Relaxed structures from a DFT study of interstitial H near the interface of GeO2 on Ge(001)

They can include metastable forms and reference structures, such as a clean host or a free molecule. Learned potentials proposed many of the starting structures, and made any amorphous part.

A periodic cell (Ge124H7O63, charge +1), relaxed in r2SCAN:
194
Lattice="11.3532 0 0 0 11.3532 0 0.4811 -0.3806 28.5721" pbc="T T T"
O 5.003 4.822 0.102
H 4.343 9.281 0.062
O 5.783 0.576 0.595
O 3.158 2.821 0.818
O 8.571 8.223 0.782
H 11.137 5.429 1.016
Ge 7.213 1.37 1.32
Ge 2.035 7.432 1.295
Ge 9.757 9.464 1.307
Ge 1.968 1.647 1.444
Ge 4.277 4.022 1.509
Ge 10.178 4.358 1.532
Ge 3.862 9.167 1.491
Ge 7.447 7.108 1.658
Ge 8.603 11.183 2.646
Ge 2.944 5.627 2.749
Ge 0.189 8.391 2.655
Ge 3.049 11.176 2.709
Ge 0.176 2.747 2.755
Ge 5.912 2.788 2.832
Ge 5.732 8.352 2.859
Ge 8.737 5.593 3.026
Ge 10.066 1.259 4.086
Ge 1.516 9.876 4.147
Ge 4.486 1.254 4.158
Ge 1.547 4.194 4.193
Ge 7.184 9.857 4.17
Ge 7.254 4.168 4.316
Ge 4.393 6.904 4.278
Ge 10.212 7.043 4.266
Ge 3.016 2.721 5.532
Ge 8.702 2.686 5.597
Ge 2.954 8.419 5.577
Ge 8.673 8.455 5.567
Ge 0.106 11.252 5.588
Ge 5.809 5.543 5.713
Ge 0.195 5.58 5.683
Ge 5.849 11.253 5.657
Ge 1.562 1.33 6.965
Ge 10.094 4.135 7.027
Ge 7.267 7.025 7.01
Ge 4.393 9.82 7.012
Ge 10.06 9.844 7.042
Ge 7.279 1.308 7.055
Ge 4.389 4.099 7.064
Ge 1.599 7.003 7.072
Ge 2.969 -0.094 8.393
Ge 0.172 2.731 8.434
Ge 8.664 5.58 8.41
Ge 5.83 8.415 8.435
Ge 11.49 8.409 8.445
Ge 8.669 -0.1 8.489
Ge 5.839 2.709 8.461
Ge 3.002 5.561 8.477
Ge 4.38 1.298 9.844
Ge 7.252 4.177 9.835
Ge 1.579 9.834 9.828
Ge 10.116 1.321 9.875
Ge 1.566 4.141 9.885
Ge 4.439 6.987 9.874
Ge 10.068 6.979 9.861
Ge 7.225 9.832 9.884
Ge 8.692 2.79 11.239
Ge 5.76 -0.119 11.276
Ge 11.539 -0.124 11.266
Ge 2.999 2.72 11.295
Ge 5.835 5.55 11.289
Ge 11.492 5.568 11.281
Ge 3.007 8.432 11.254
Ge 8.648 8.398 11.284
Ge 7.186 1.393 12.56
Ge 1.586 7.009 12.647
Ge 1.611 1.257 12.711
Ge 4.401 4.157 12.728
Ge 10.094 4.161 12.732
Ge 7.223 6.975 12.71
Ge 10.114 9.813 12.664
Ge 4.365 9.83 12.762
Ge 8.614 -0.032 13.869
Ge 5.819 2.714 14.12
Ge 11.556 2.687 14.077
Ge 2.959 5.6 14.109
Ge 8.677 5.618 14.135
Ge 5.777 8.374 14.14
Ge 11.56 8.391 14.113
Ge 2.97 -0.123 14.264
Ge 7.312 9.863 15.301
Ge 10.044 1.248 15.359
Ge 1.599 4.117 15.506
Ge 7.231 4.182 15.502
Ge 4.496 1.257 15.638
Ge 10.168 6.972 15.557
Ge 4.245 7.071 15.642
Ge 1.506 9.791 15.715
Ge 9.144 8.938 16.58
Ge 8.909 2.905 16.728
Ge 10.85 10.781 16.741
Ge 5.61 5.452 16.841
Ge 6.015 -0.224 16.874
Ge 3.308 3.016 16.911
Ge 11.321 5.269 16.899
O 10.023 4.129 17.319
Ge 2.88 8.421 17.281
O 4.524 4.199 17.488
H 6.876 0.596 17.83
O 8.355 8.733 18.181
O 8.356 2.217 18.298
H 0.539 5.618 18.255
Ge 4.661 9.727 18.327
O 10.779 0.199 18.361
O 2.505 2.484 18.411
O 6.461 6.079 18.381
O 2.075 7.436 18.598
H 6.878 4.86 19.04
O 3.974 11.078 19.246
O 10.665 7.493 19.378
O 5.46 8.654 19.531
O 6.905 4.07 19.733
Ge 9.186 8.401 19.681
O 1.084 9.749 19.681
Ge 8.417 2.984 19.835
Ge 6.36 7.21 19.794
Ge 0.949 8.01 19.825
Ge 11.062 10.811 19.91
Ge 2.654 2.933 20.084
O 9.81 3.941 20.14
O 3.959 4.098 20.243
O 7.953 7.465 20.49
O 9.676 9.879 20.488
O 1.258 3.82 20.599
Ge 4.008 0.206 20.909
Ge 5.493 4.449 20.901
O 11.494 0.751 20.965
O 5.637 6.168 21.038
O 2.909 1.542 21.094
O 8.078 1.925 21.152
O 5.645 0.724 21.271
Ge 11.06 3.901 21.378
O 1.257 7.606 21.495
O 3.551 10.198 21.878
Ge 6.622 1.868 22.132
O 10.898 5.449 22.106
O 5.964 3.501 22.259
O 10.706 2.74 22.616
O 5.733 8.423 22.591
Ge 11.266 1.085 22.67
Ge 0.447 6.75 22.809
Ge 4.455 9.492 23.191
O 10.082 -0.02 23.255
O 3.435 2.873 23.642
O 10.468 7.58 23.63
O 1.343 0.975 23.664
O 7.063 1.476 23.744
O 7.74 6.434 23.723
Ge 6.157 7.196 23.804
O 1.743 6.252 23.876
O 4.712 6.155 23.964
H 3.986 3.505 24.121
O 3.257 8.628 24.117
O 5.062 10.856 24.102
Ge 2.127 2.229 24.606
Ge 9.273 6.738 24.636
Ge 3.217 6.936 24.564
O 7.963 10.319 24.633
Ge 6.603 0.061 24.669
Ge 9.559 -0.303 24.912
O 0.988 3.519 24.878
O 10.088 5.258 25.099
O 6.061 8.264 25.2
O 10.522 9.757 25.546
H 9.53 0.95 25.761
O 2.83 1.505 26.027
Ge 11.258 4.301 25.991
O 8.763 7.634 26.062
O 6.445 0.66 26.299
O 3.116 6.695 26.29
O 1.725 10.173 26.476
Ge 7.118 8.017 26.564
O 10.381 3.006 26.791
O 0.481 7.706 26.893
Ge 11.554 9.425 26.892
Ge 2.672 0.138 27.089
O 0.898 5.083 27.209
O 6.399 6.602 27.279
Ge 1.761 6.615 27.436
O 4.217 10.752 27.449
O 6.94 9.46 27.534
O 8.121 4.353 27.645
Ge 5.951 10.931 27.575
Ge 9.354 3.225 28.213
Ge 6.948 5.404 28.442
O 10.818 9.9 28.409
O 1.786 0.636 28.509
O 8.599 1.652 28.514

A periodic cell (Ge124H7O63, charge -1), relaxed in r2SCAN:
194
Lattice="11.3532 0 0 0 11.3532 0 0.4811 -0.3806 28.5721" pbc="T T T"
O 5.035 4.801 0.103
H 4.374 9.28 0.062
O 5.813 0.546 0.571
O 3.181 2.812 0.818
O 8.595 8.219 0.78
H 11.165 5.413 1.016
Ge 7.229 1.356 1.306
Ge 2.052 7.428 1.276
Ge 9.779 9.464 1.308
Ge 1.99 1.638 1.449
Ge 4.301 4.012 1.513
Ge 10.202 4.345 1.532
Ge 3.885 9.162 1.488
Ge 7.47 7.104 1.659
Ge 8.623 11.18 2.646
Ge 2.966 5.624 2.74
Ge 0.213 8.386 2.651
Ge 3.073 11.167 2.713
Ge 0.201 2.739 2.763
Ge 5.935 2.773 2.831
Ge 5.755 8.347 2.861
Ge 8.76 5.584 3.025
Ge 10.09 1.25 4.091
Ge 4.511 1.245 4.166
Ge 1.578 4.19 4.195
Ge 1.541 9.865 4.152
Ge 7.209 9.853 4.174
Ge 7.28 4.155 4.318
Ge 4.416 6.895 4.276
Ge 10.237 7.035 4.267
Ge 3.043 2.716 5.541
Ge 8.73 2.677 5.605
Ge 2.981 8.409 5.584
Ge 8.699 8.45 5.573
Ge 0.132 11.244 5.595
Ge 5.833 5.533 5.715
Ge 0.227 5.574 5.687
Ge 5.876 11.245 5.666
Ge 1.59 1.321 6.974
Ge 10.134 4.121 7.031
Ge 7.293 7.016 7.013
Ge 4.422 9.809 7.021
Ge 7.307 1.301 7.068
Ge 4.417 4.093 7.077
Ge 1.627 6.997 7.083
Ge 10.086 9.838 7.054
Ge 2.997 -0.105 8.401
Ge 8.702 5.57 8.401
Ge 5.859 8.406 8.448
Ge 8.699 -0.106 8.508
Ge 0.204 2.716 8.455
Ge 5.872 2.706 8.477
Ge 3.026 5.553 8.494
Ge 0.166 8.408 8.461
Ge 7.304 4.177 9.837
Ge 4.405 1.291 9.85
Ge 10.145 1.309 9.908
Ge 1.594 4.132 9.911
Ge 4.464 6.981 9.891
Ge 10.097 6.964 9.864
Ge 1.604 9.837 9.851
Ge 7.256 9.821 9.904
Ge 0.22 -0.129 11.314
Ge 5.787 -0.121 11.286
Ge 3.035 2.706 11.316
Ge 8.738 2.804 11.265
Ge 5.881 5.542 11.284
Ge 11.51 5.562 11.302
Ge 3.02 8.424 11.274
Ge 8.681 8.373 11.298
Ge 7.229 1.392 12.561
Ge 4.471 4.142 12.718
Ge 1.639 6.959 12.674
Ge 7.254 6.96 12.735
Ge 10.165 9.748 12.696
Ge 1.613 1.298 12.763
Ge 10.147 4.15 12.789
Ge 4.388 9.828 12.769
Ge 8.66 -0.053 13.834
Ge 5.855 2.697 14.145
Ge 2.978 5.493 14.099
Ge 5.796 8.373 14.147
Ge 0.319 2.796 14.202
Ge 8.695 5.598 14.182
Ge 0.252 8.307 14.184
Ge 2.994 -0.108 14.262
Ge 10.092 1.244 15.287
Ge 7.279 9.937 15.279
Ge 7.251 4.163 15.566
Ge 4.268 7 15.576
Ge 4.44 1.327 15.667
Ge 1.439 4.46 15.717
Ge 10.117 6.972 15.669
Ge 1.556 9.776 15.715
Ge 9.111 9.02 16.535
Ge 8.919 2.792 16.725
Ge 10.884 10.788 16.686
Ge 5.961 -0.182 16.868
Ge 3.233 3.176 16.878
Ge 5.634 5.469 16.88
O 10.304 3.852 17.012
Ge 2.937 8.37 17.243
O 4.538 4.232 17.536
Ge 10.358 5.528 17.645
H 6.851 0.619 17.817
O 6.378 6.438 18.196
O 8.344 8.941 18.164
O 10.864 0.206 18.312
O 8.468 2.096 18.313
H 9.015 5.74 18.349
Ge 4.686 9.706 18.349
O 2.571 2.483 18.397
H 11.637 5.522 18.441
O 2.041 7.434 18.552
O 3.958 11.071 19.231
O 10.647 7.661 19.298
O 6.846 3.925 19.577
Ge 9.153 8.547 19.649
O 5.473 8.744 19.64
Ge 6.367 7.247 19.747
O 1.143 9.796 19.734
Ge 8.305 2.959 19.805
Ge 0.955 8.06 19.776
Ge 11.111 10.863 19.879
Ge 2.689 2.977 20.054
O 9.778 3.86 20.084
O 3.93 4.184 20.292
O 7.963 7.566 20.45
O 9.708 9.98 20.495
O 1.246 3.806 20.574
Ge 5.589 4.414 20.715
Ge 4.009 0.22 20.884
O 11.532 0.799 20.95
O 5.731 6.138 20.969
O 2.943 1.579 21.073
O 8.096 1.891 21.169
O 5.649 0.662 21.323
Ge 11.029 3.866 21.306
O 1.22 7.587 21.441
O 3.516 10.238 21.889
O 10.851 5.427 22.033
Ge 6.609 1.891 22.099
O 5.935 3.507 22.177
Ge 11.27 1.102 22.65
O 10.727 2.76 22.62
O 5.695 8.413 22.567
Ge 0.405 6.722 22.734
O 10.097 -0.023 23.23
Ge 4.429 9.496 23.166
O 3.446 2.836 23.621
O 10.437 7.553 23.582
O 1.318 0.977 23.694
O 7.01 1.506 23.737
O 7.704 6.397 23.686
Ge 6.115 7.158 23.743
O 1.692 6.248 23.832
O 4.664 6.129 23.923
H 3.939 3.572 24.004
O 3.227 8.618 24.084
O 5.038 10.807 24.156
Ge 3.174 6.924 24.507
Ge 6.581 0.079 24.637
Ge 2.133 2.237 24.594
Ge 9.241 6.71 24.58
O 7.946 10.335 24.597
Ge 9.543 -0.293 24.874
O 1.031 3.556 24.888
O 10.062 5.237 25.069
O 6.032 8.203 25.163
O 10.49 9.769 25.549
H 9.512 0.961 25.722
O 2.825 1.523 26.033
Ge 11.25 4.309 25.966
O 8.743 7.608 26.012
O 3.08 6.675 26.238
O 6.447 0.658 26.285
Ge 7.099 7.989 26.515
O 1.711 10.198 26.46
O 10.393 3.001 26.773
O 0.475 7.73 26.887
Ge 11.543 9.446 26.878
Ge 2.674 0.148 27.081
O 0.847 5.111 27.207
O 6.402 6.589 27.282
Ge 1.75 6.624 27.41
O 6.926 9.437 27.482
O 4.215 10.757 27.453
Ge 5.956 10.919 27.547
O 8.149 4.356 27.645
Ge 9.38 3.22 28.206
Ge 6.97 5.4 28.443
O 10.823 9.912 28.408
O 1.798 0.634 28.514
O 8.615 1.65 28.504

A periodic cell (Ge124H7O63, charge -1), relaxed in r2SCAN:
194
Lattice="11.3532 0 0 0 11.3532 0 0.4811 -0.3806 28.5721" pbc="T T T"
O 5.021 4.799 0.098
H 4.372 9.236 0.065
O 5.795 0.531 0.616
O 3.178 2.795 0.811
O 8.592 8.199 0.78
H 11.154 5.391 0.998
Ge 7.229 1.342 1.319
Ge 2.043 7.414 1.287
Ge 9.772 9.442 1.317
Ge 1.985 1.624 1.445
Ge 4.295 3.999 1.505
Ge 10.197 4.327 1.533
Ge 3.879 9.139 1.491
Ge 7.467 7.085 1.66
Ge 8.621 11.162 2.649
Ge 2.961 5.606 2.74
Ge 0.209 8.371 2.659
Ge 3.072 11.153 2.706
Ge 0.199 2.723 2.76
Ge 5.933 2.767 2.828
Ge 5.753 8.329 2.86
Ge 8.761 5.571 3.025
Ge 10.09 1.231 4.086
Ge 1.54 9.854 4.147
Ge 4.51 1.232 4.158
Ge 1.574 4.173 4.192
Ge 7.206 9.835 4.172
Ge 7.278 4.144 4.315
Ge 4.412 6.878 4.273
Ge 10.237 7.019 4.269
Ge 3.042 2.701 5.533
Ge 8.729 2.66 5.592
Ge 2.979 8.396 5.575
Ge 8.698 8.434 5.569
Ge 0.132 11.23 5.591
Ge 5.831 5.52 5.71
Ge 0.225 5.557 5.685
Ge 5.875 11.231 5.659
Ge 1.591 1.308 6.966
Ge 10.13 4.099 7.02
Ge 7.293 6.999 7.005
Ge 4.421 9.795 7.01
Ge 10.087 9.823 7.046
Ge 7.308 1.288 7.056
Ge 4.416 4.078 7.068
Ge 1.628 6.982 7.074
Ge 0.206 2.705 8.443
Ge 8.697 5.544 8.388
Ge 0.165 8.386 8.447
Ge 5.863 8.395 8.433
Ge 3.001 11.238 8.389
Ge 5.867 2.687 8.465
Ge 3.029 5.541 8.485
Ge 8.703 11.239 8.493
Ge 4.404 1.28 9.847
Ge 7.297 4.15 9.83
Ge 10.089 6.938 9.839
Ge 1.607 9.821 9.823
Ge 10.152 1.299 9.893
Ge 1.598 4.12 9.9
Ge 4.474 6.968 9.877
Ge 7.253 9.817 9.881
Ge 3.038 8.422 11.246
Ge 0.229 -0.147 11.283
Ge 5.792 -0.128 11.276
Ge 3.028 2.691 11.315
Ge 8.727 2.771 11.255
Ge 5.891 5.531 11.278
Ge 11.497 5.536 11.28
Ge 8.684 8.37 11.252
Ge 7.27 1.318 12.574
Ge 1.614 6.978 12.612
Ge 10.156 9.749 12.643
Ge 4.491 4.115 12.716
Ge 7.262 6.973 12.703
Ge 1.613 1.265 12.753
Ge 10.145 4.115 12.766
Ge 4.396 9.824 12.76
Ge 8.745 -0.07 13.876
Ge 3.023 5.583 14.023
Ge 5.91 2.662 14.138
Ge 8.718 5.616 14.123
Ge 0.267 8.373 14.103
Ge 5.793 8.361 14.135
Ge 11.484 2.58 14.18
Ge 3.001 -0.127 14.27
Ge 7.356 9.842 15.262
Ge 1.697 4.088 15.393
Ge 9.697 1.473 15.518
Ge 7.202 4.261 15.5
Ge 10.218 6.965 15.553
Ge 4.193 7.087 15.582
Ge 4.553 1.241 15.657
Ge 1.466 9.86 15.725
Ge 9.201 8.953 16.553
Ge 10.762 10.929 16.648
O 10.42 3.806 16.815
Ge 11.481 5.255 16.802
Ge 5.546 5.526 16.822
Ge 3.357 3.037 16.884
Ge 6.093 11.116 16.877
Ge 8.72 3.83 17.295
Ge 2.885 8.472 17.259
O 4.497 4.256 17.518
H 6.972 0.617 17.794
H 8.612 5.095 18.172
H 0.502 5.527 18.246
O 6.29 6.426 18.18
O 8.411 8.755 18.154
O 10.764 0.143 18.359
O 8.497 2.42 18.388
O 2.528 2.482 18.36
Ge 4.715 9.731 18.357
O 2.077 7.433 18.55
O 3.987 -0.251 19.234
O 10.67 7.426 19.392
O 5.485 8.754 19.643
O 6.659 3.891 19.686
Ge 6.307 7.214 19.737
Ge 9.18 8.342 19.659
O 1.089 9.707 19.704
Ge 0.954 7.968 19.796
Ge 11.042 10.75 19.889
Ge 2.565 2.953 20.033
Ge 8.189 3.052 19.979
O 1.045 3.711 20.416
O 9.562 4.063 20.356
O 3.761 4.186 20.353
O 7.923 7.42 20.433
O 9.69 9.796 20.508
Ge 5.415 4.441 20.794
Ge 3.944 0.23 20.894
O 11.473 0.675 20.97
O 2.813 1.546 21.038
O 5.57 6.172 20.964
O 7.981 1.917 21.278
O 5.544 0.73 21.396
Ge 10.959 3.87 21.377
O 1.286 7.534 21.466
O 3.493 10.225 21.889
Ge 6.483 1.954 22.196
O 10.956 5.369 22.223
O 5.794 3.567 22.274
O 10.712 2.691 22.633
O 5.717 8.451 22.596
Ge 11.236 1.03 22.654
Ge 0.476 6.73 22.802
Ge 4.426 9.516 23.174
O 10.039 -0.059 23.252
O 3.394 2.758 23.59
O 10.495 7.567 23.632
O 1.273 0.909 23.717
O 7.742 6.451 23.706
O 6.911 1.567 23.826
Ge 6.151 7.207 23.78
O 1.749 6.26 23.913
H 3.911 3.483 23.961
O 4.712 6.165 23.971
O 3.241 8.637 24.11
O 5.005 10.832 24.175
Ge 2.094 2.181 24.595
Ge 9.279 6.731 24.614
Ge 3.227 6.953 24.569
O 7.904 10.37 24.645
Ge 6.535 0.106 24.692
Ge 9.514 -0.284 24.909
O 1.014 3.52 24.885
O 10.057 5.244 25.129
O 6.057 8.244 25.203
O 10.464 9.778 25.579
H 9.511 0.98 25.742
O 2.814 1.484 26.029
Ge 11.263 4.296 25.979
O 8.767 7.628 26.045
O 6.402 0.658 26.346
O 3.124 6.727 26.303
O 1.705 10.162 26.474
Ge 7.123 7.998 26.552
O 10.405 2.991 26.792
O 0.463 7.706 26.892
Ge 11.529 9.425 26.889
Ge 2.661 0.119 27.091
O 0.899 5.089 27.196
O 6.421 6.58 27.28
Ge 1.756 6.623 27.427
O 6.936 9.434 27.536
O 4.195 10.727 27.493
Ge 5.936 10.898 27.596
O 8.137 4.324 27.65
Ge 9.373 3.196 28.212
Ge 6.968 5.382 28.443
O 10.827 9.892 28.425
O 1.781 0.625 28.514
O 8.612 1.623 28.506

A periodic cell (Ge124H7O63, charge -1), relaxed in r2SCAN:
194
Lattice="11.3532 0 0 0 11.3532 0 0.4811 -0.3806 28.5721" pbc="T T T"
O 5.068 4.785 0.115
H 4.444 9.243 0.057
O 5.923 0.364 0.54
O 3.195 2.808 0.829
O 8.616 8.234 0.792
H 11.195 5.403 0.998
Ge 7.249 1.318 1.249
Ge 2.072 7.413 1.219
Ge 9.81 9.465 1.304
Ge 1.988 1.638 1.429
Ge 4.322 4.008 1.514
Ge 10.218 4.336 1.488
Ge 3.903 9.149 1.465
Ge 7.469 7.103 1.603
Ge 0.247 8.371 2.628
Ge 8.658 11.192 2.639
Ge 2.985 5.634 2.727
Ge 3.083 11.158 2.681
Ge 0.216 2.749 2.754
Ge 5.955 2.738 2.797
Ge 5.774 8.344 2.846
Ge 8.766 5.58 2.976
Ge 4.522 1.233 4.145
Ge 10.117 1.259 4.093
Ge 1.565 9.857 4.137
Ge 1.596 4.198 4.185
Ge 10.247 7.026 4.234
Ge 7.233 9.854 4.155
Ge 7.301 4.141 4.283
Ge 4.441 6.898 4.271
Ge 3.066 2.719 5.527
Ge 8.751 2.686 5.603
Ge 3.008 8.414 5.582
Ge 8.725 8.45 5.557
Ge 0.163 11.244 5.588
Ge 5.863 5.526 5.698
Ge 0.238 5.582 5.677
Ge 5.897 11.244 5.654
Ge 1.618 1.327 6.973
Ge 10.148 4.137 7.038
Ge 7.32 7.019 7.007
Ge 4.448 9.816 7.025
Ge 10.112 9.839 7.046
Ge 7.326 1.306 7.062
Ge 4.441 4.097 7.07
Ge 1.646 7.002 7.077
Ge 3.03 -0.09 8.411
Ge 8.723 5.587 8.425
Ge 8.726 -0.1 8.501
Ge 0.232 2.733 8.452
Ge 5.893 2.712 8.477
Ge 3.055 5.565 8.492
Ge 0.193 8.414 8.462
Ge 5.893 8.415 8.453
Ge 4.44 1.304 9.874
Ge 10.173 1.324 9.898
Ge 1.627 4.146 9.917
Ge 7.31 4.184 9.854
Ge 4.498 6.99 9.899
Ge 10.127 6.987 9.889
Ge 1.639 9.839 9.851
Ge 7.289 9.836 9.915
Ge 0.252 -0.115 11.298
Ge 5.828 -0.103 11.316
Ge 3.072 2.734 11.339
Ge 8.752 2.803 11.265
Ge 0.198 5.578 11.32
Ge 5.9 5.557 11.322
Ge 3.073 8.446 11.285
Ge 8.714 8.405 11.329
Ge 7.249 1.424 12.611
Ge 1.661 7.015 12.686
Ge 10.186 9.827 12.713
Ge 1.672 1.276 12.751
Ge 4.482 4.168 12.787
Ge 10.141 4.177 12.777
Ge 7.281 6.985 12.758
Ge 4.433 9.845 12.804
Ge 8.683 -0.003 13.911
Ge 0.255 2.705 14.118
Ge 5.917 2.755 14.216
Ge 3.048 5.623 14.159
Ge 8.717 5.62 14.208
Ge 0.294 8.4 14.161
Ge 5.83 8.376 14.192
Ge 3.052 -0.087 14.308
Ge 7.373 9.883 15.323
Ge 10.096 1.284 15.419
Ge 1.68 4.125 15.529
Ge 10.238 6.974 15.597
Ge 4.587 1.28 15.714
Ge 7.317 4.208 15.672
Ge 4.369 7.027 15.723
Ge 1.625 9.801 15.756
Ge 9.226 8.968 16.583
Ge 10.95 10.792 16.736
Ge 6.114 -0.217 16.944
Ge 9.007 2.914 16.887
Ge 11.42 5.283 16.939
Ge 3.375 3.047 16.977
Ge 5.721 5.488 17.081
Ge 3.041 8.468 17.329
O 10.21 4.084 17.419
O 4.463 4.319 17.581
H 7.026 0.651 17.808
H 0.678 5.725 18.249
O 8.436 8.863 18.177
O 10.868 0.223 18.336
O 8.444 2.199 18.4
O 2.566 2.484 18.434
O 6.474 6.426 18.402
Ge 4.814 9.736 18.46
O 2.164 7.577 18.657
O 10.773 7.66 19.294
O 4.063 11.086 19.304
O 6.524 3.849 19.572
H 4.514 5.427 19.736
Ge 9.261 8.491 19.671
O 5.56 8.726 19.712
O 1.146 9.912 19.829
Ge 8.042 3.04 19.893
Ge 1.021 8.163 19.864
Ge 11.066 10.925 19.94
Ge 6.457 7.245 19.975
Ge 2.412 2.797 20.149
O 0.881 3.613 20.317
O 9.39 4.08 20.282
O 8.095 7.564 20.535
O 9.715 9.953 20.505
Ge 5.262 4.522 20.718
O 2.432 1.228 20.94
Ge 3.826 0.183 20.974
O 11.159 0.934 20.976
O 3.672 3.603 21.018
O 7.843 1.869 21.17
Ge 10.807 3.922 21.281
O 6.017 6.212 21.368
O 5.324 0.858 21.53
O 1.297 7.678 21.512
O 10.942 5.523 21.901
O 3.451 10.162 21.953
Ge 6.404 2.061 22.177
O 5.934 3.731 22.197
O 5.693 8.499 22.448
Ge 11.057 1.199 22.703
O 10.595 2.884 22.675
Ge 0.432 6.762 22.75
H 3.453 3.123 22.852
Ge 4.435 9.45 23.215
O 9.898 0.075 23.302
Ge 6.097 6.963 23.29
O 7.758 6.317 23.5
O 4.565 6.054 23.624
O 10.435 7.574 23.555
O 1.122 0.984 23.706
O 3.541 2.632 23.69
O 6.883 1.591 23.782
O 1.663 6.235 23.869
O 3.222 8.563 24.105
O 4.976 10.749 24.264
Ge 3.223 6.85 24.444
Ge 2.1 2.187 24.537
Ge 9.2 6.68 24.468
Ge 6.488 0.148 24.653
O 7.834 10.372 24.656
O 1.077 3.572 24.831
O 5.947 7.909 24.874
Ge 9.438 -0.293 24.953
O 10.082 5.237 24.987
O 10.433 9.756 25.547
H 9.436 0.91 25.871
Ge 11.264 4.313 25.882
O 8.644 7.554 25.897
O 2.771 1.493 25.992
O 3.131 6.602 26.192
O 6.355 0.699 26.319
Ge 6.949 7.883 26.264
O 1.686 10.193 26.459
O 10.407 3.008 26.713
Ge 11.521 9.426 26.845
O 0.493 7.718 26.863
Ge 2.625 0.16 27.076
O 0.836 5.102 27.163
O 6.327 6.544 27.21
O 6.712 9.328 27.245
Ge 1.776 6.593 27.323
Ge 5.899 10.867 27.501
O 8.172 4.367 27.615
O 4.147 10.815 27.587
Ge 9.4 3.22 28.145
Ge 6.967 5.414 28.367
O 10.835 9.896 28.396
O 1.746 0.69 28.501
O 8.627 1.653 28.466
